Relaxed structures: P6/mmm TaB2(10-11) on Pnma Pd3B(001)

6 cells of TaB2(10-11) on 2 of Pd3B(001), with [1-210] along [110]; the film is strained by +4.7% and +1.2% in the plane and −0.6% along its normal. The learned potential PET-MAD placed the film on the substrate, for up to three pairs of terminations. DFT then relaxed up to 6 Å on each side of the interface, with the rest of the substrate held and the rest of the film rigid, and the same atoms of each slab alone.

The interface (92 B, 60 Pd and 36 Ta atoms), relaxed in r2SCAN+rVV10:
188
Lattice="5.4737 7.6083 0 -5.4737 7.6083 0 0 0 36" pbc="T T F"
Pd -1.041 4.304 6.51
Pd -1.039 7.111 6.512
Pd 4.435 7.111 6.512
Pd -2.503 9.511 6.507
Pd 2.971 9.511 6.507
Pd -1.041 11.912 6.51
B 0.408 5.708 6.583
B 0.408 13.317 6.583
Pd 1.747 4.311 7.141
Pd -3.725 7.102 7.138
Pd 1.749 7.102 7.138
Pd 1.747 11.919 7.141
Pd 0.22 1.903 7.304
Pd 0.22 9.511 7.304
B -2.192 5.707 7.71
B 3.281 5.708 7.71
B -3.404 9.508 8.327
B 2.069 9.508 8.327
Pd -0.243 5.704 8.82
Pd -0.243 13.312 8.82
Pd -1.784 3.254 8.927
Pd -1.785 8.155 8.928
Pd 3.689 8.155 8.928
Pd -1.784 10.863 8.927
Pd 0.965 3.266 9.636
Pd -4.508 8.144 9.636
Pd 0.966 8.144 9.636
Pd 0.965 10.874 9.636
Pd -2.964 5.704 9.702
Pd 2.51 5.704 9.702
B -0.607 1.901 10.161
B -0.607 9.51 10.161
B 0.604 5.707 10.8
B 0.604 13.316 10.8
Pd -2.529 9.51 11.241
Pd 2.945 9.51 11.241
Pd -0.985 4.346 11.326
Pd -0.985 7.066 11.326
Pd 4.489 7.066 11.326
Pd -0.985 11.955 11.326
Pd 1.791 4.34 12.03
Pd -3.703 7.056 12.048
Pd 1.745 7.08 12.032
Pd 0.213 1.89 12.108
Pd 1.738 11.935 12.063
Pd 0.187 9.535 12.163
B 3.357 5.724 12.524
B -2.137 5.693 12.567
B -3.314 9.515 13.204
B 2.101 9.554 13.202
Pd -0.205 5.708 13.6
Pd -0.194 13.292 13.631
Pd -1.775 3.251 13.724
Pd 3.711 8.129 13.748
Pd -1.767 8.158 13.829
Pd -1.767 10.843 13.941
Pd 0.95 3.262 14.38
Pd -4.482 8.143 14.43
Pd 0.977 8.179 14.444
Pd 2.575 5.699 14.467
Pd -2.916 5.638 14.553
Pd 0.959 10.88 14.62
B -0.626 1.873 14.909
B -0.647 9.485 15.142
B 0.653 5.741 15.486
B 0.582 13.045 15.55
Pd 3.105 9.505 16.117
Pd -0.926 4.356 16.195
Pd 4.561 6.905 16.185
Pd -0.87 7.04 16.218
Pd -2.374 9.346 16.605
Pd -0.873 11.804 16.6
Pd 1.788 4.333 16.711
Pd -3.774 6.933 16.739
Pd 1.902 7.111 16.744
Pd 0.337 1.921 16.786
Pd 0.34 9.345 17.083
Pd 1.899 11.769 17.111
B -2.093 5.776 17.261
B 3.276 5.625 17.52
B -1.549 8.463 18.522
B -0.652 2.085 18.639
B -3.331 5.915 18.63
B 3.097 7.128 18.584
B 0.262 11.012 18.57
B 1.169 4.65 18.697
Ta -1.269 4.451 19.032
Ta 0.47 7.009 19.014
Ta 2.443 9.498 18.996
Ta -2.243 10.846 19.028
Ta -0.385 13.374 19.036
Ta -4.027 8.286 19.079
B 0.769 3.01 19.193
B -1.936 6.858 19.222
B 4.443 8.082 19.223
B -0.164 9.398 19.241
B 2.602 5.566 19.324
B 1.664 11.906 19.297
B 0.842 8.688 20.625
B -0.999 6.159 20.664
B -3.727 9.969 20.68
B 2.671 11.203 20.656
B -1.877 12.502 20.686
B -0.073 15.037 20.693
Ta -0.715 2.158 21.037
Ta -3.44 5.973 20.999
Ta 2.923 7.24 21.013
Ta -1.642 8.54 21.013
Ta 0.18 11.057 20.984
Ta 1.096 4.713 21.056
B 0.402 7.091 21.339
B 2.241 9.611 21.334
B -2.329 10.894 21.349
B -1.415 4.548 21.358
B -4.147 8.356 21.369
B -0.49 13.434 21.364
B -0.459 3.894 22.737
B 1.368 6.434 22.727
B -3.184 7.696 22.733
B 3.194 8.964 22.729
B -1.367 10.228 22.728
B 0.466 12.769 22.73
Ta 1.609 2.452 23.096
Ta 3.441 4.981 23.083
Ta -1.133 6.261 23.079
Ta 5.246 7.534 23.094
Ta 0.701 8.789 23.08
Ta 2.512 11.323 23.083
B -0.883 2.287 23.405
B 0.942 4.823 23.405
B -3.62 6.091 23.405
B 2.766 7.359 23.405
B -1.795 8.627 23.405
B 0.029 11.163 23.405
B 0.075 1.621 24.779
B 1.9 4.157 24.779
B -2.661 5.426 24.779
B 3.724 6.694 24.779
B -0.837 7.962 24.779
B 0.988 10.498 24.779
Ta -0.606 3.998 25.125
Ta 1.219 6.534 25.125
Ta -3.343 7.802 25.125
Ta 3.043 9.07 25.125
Ta -1.518 10.338 25.125
Ta 0.306 12.874 25.125
B 1.461 2.561 25.466
B 3.285 5.097 25.466
B -1.276 6.365 25.466
B 5.11 7.633 25.466
B 0.549 8.902 25.466
B 2.373 11.438 25.466
B -2.122 3.154 26.846
B -0.297 5.69 26.846
B -4.859 6.958 26.846
B 1.527 8.226 26.846
B -3.034 9.495 26.846
B -1.209 12.031 26.846
Ta -0.064 1.723 27.162
Ta 1.76 4.259 27.162
Ta -2.801 5.527 27.162
Ta 3.585 6.795 27.162
Ta -0.977 8.063 27.162
Ta 0.848 10.6 27.162
B -0.706 4.073 27.527
B 1.119 6.609 27.527
B -3.443 7.877 27.527
B 2.943 9.146 27.527
B -1.618 10.414 27.527
B 0.206 12.95 27.527
Ta -2.244 3.246 29.146
Ta -0.419 5.782 29.146
Ta -4.98 7.051 29.146
Ta 1.406 8.319 29.146
Ta -3.156 9.587 29.146
Ta -1.331 12.123 29.146
B 0.251 3.412 29.189
B 2.076 5.948 29.189
B -2.486 7.216 29.189
B 3.901 8.484 29.189
B -0.661 9.752 29.189
B 1.164 12.288 29.189
B -0.113 1.758 29.53
B 1.711 4.294 29.53
B -2.85 5.562 29.53
B 3.536 6.83 29.53
B -1.025 8.098 29.53
B 0.799 10.634 29.53

The strained slab of P6/mmm TaB2(10-11) alone (72 B and 36 Ta atoms), relaxed in r2SCAN+rVV10:
108
Lattice="5.4737 7.6083 0 -5.4737 7.6083 0 0 0 24" pbc="T T F"
B -0.677 2.105 6.555
B 1.147 4.641 6.555
B -3.415 5.909 6.555
B 2.971 7.177 6.555
B -1.59 8.445 6.555
B 0.235 10.982 6.555
B 0.763 3.003 6.895
B 2.588 5.539 6.895
B -1.974 6.807 6.895
B 4.412 8.075 6.895
B -0.149 9.343 6.895
B 1.675 11.879 6.895
Ta -1.311 4.439 6.966
Ta 0.514 6.975 6.966
Ta -4.048 8.243 6.966
Ta 2.338 9.511 6.966
Ta -2.223 10.779 6.966
Ta -0.398 13.315 6.966
B -1.028 6.149 8.573
B 0.797 8.685 8.573
B -3.765 9.953 8.573
B 2.621 11.221 8.573
B -1.94 12.489 8.573
B -0.115 15.025 8.573
Ta -0.768 2.166 8.944
Ta 1.057 4.702 8.944
Ta -3.505 5.97 8.944
Ta 2.881 7.239 8.944
Ta -1.68 8.507 8.944
Ta 0.144 11.043 8.944
B -1.44 4.533 9.247
B 0.384 7.069 9.247
B -4.177 8.337 9.247
B 2.209 9.605 9.247
B -2.353 10.873 9.247
B -0.528 13.409 9.247
B -0.467 3.864 10.636
B 1.357 6.4 10.636
B -3.204 7.668 10.636
B 3.182 8.936 10.635
B -1.38 10.204 10.635
B 0.445 12.74 10.636
Ta 1.607 2.414 10.986
Ta 3.432 4.95 10.986
Ta -1.129 6.218 10.986
Ta 5.256 7.486 10.986
Ta 0.695 8.754 10.986
Ta 2.52 11.29 10.986
B -0.897 2.26 11.314
B 0.928 4.796 11.314
B -3.634 6.064 11.314
B 2.752 7.332 11.314
B -1.809 8.6 11.314
B 0.015 11.136 11.314
B 0.061 1.594 12.688
B 1.886 4.13 12.688
B -2.675 5.398 12.688
B 3.711 6.666 12.688
B -0.851 7.934 12.688
B 0.974 10.471 12.688
Ta -0.62 3.971 13.034
Ta 1.205 6.507 13.034
Ta -3.357 7.775 13.034
Ta 3.029 9.043 13.034
Ta -1.532 10.311 13.034
Ta 0.292 12.847 13.034
B 1.447 2.534 13.375
B 3.272 5.07 13.375
B -1.29 6.338 13.375
B 5.096 7.606 13.375
B 0.535 8.874 13.375
B 2.359 11.41 13.375
B -2.136 3.127 14.755
B -0.311 5.663 14.755
B -4.872 6.931 14.755
B 1.514 8.199 14.755
B -3.048 9.467 14.755
B -1.223 12.004 14.755
Ta -0.078 1.696 15.071
Ta 1.746 4.232 15.071
Ta -2.815 5.5 15.071
Ta 3.571 6.768 15.071
Ta -0.991 8.036 15.071
Ta 0.834 10.572 15.071
B -0.72 4.046 15.436
B 1.105 6.582 15.436
B -3.457 7.85 15.436
B 2.929 9.118 15.436
B -1.632 10.386 15.436
B 0.192 12.922 15.436
Ta -2.257 3.219 17.055
B 0.237 3.384 17.098
Ta -0.433 5.755 17.055
B 2.062 5.92 17.098
Ta -4.994 7.023 17.055
B -2.499 7.189 17.098
Ta 1.392 8.291 17.055
B 3.887 8.457 17.098
Ta -3.17 9.559 17.055
B -0.675 9.725 17.098
Ta -1.345 12.096 17.055
B 1.15 12.261 17.098
B -0.127 1.731 17.439
B 1.698 4.267 17.439
B -2.864 5.535 17.439
B 3.522 6.803 17.439
B -1.039 8.071 17.439
B 0.785 10.607 17.439
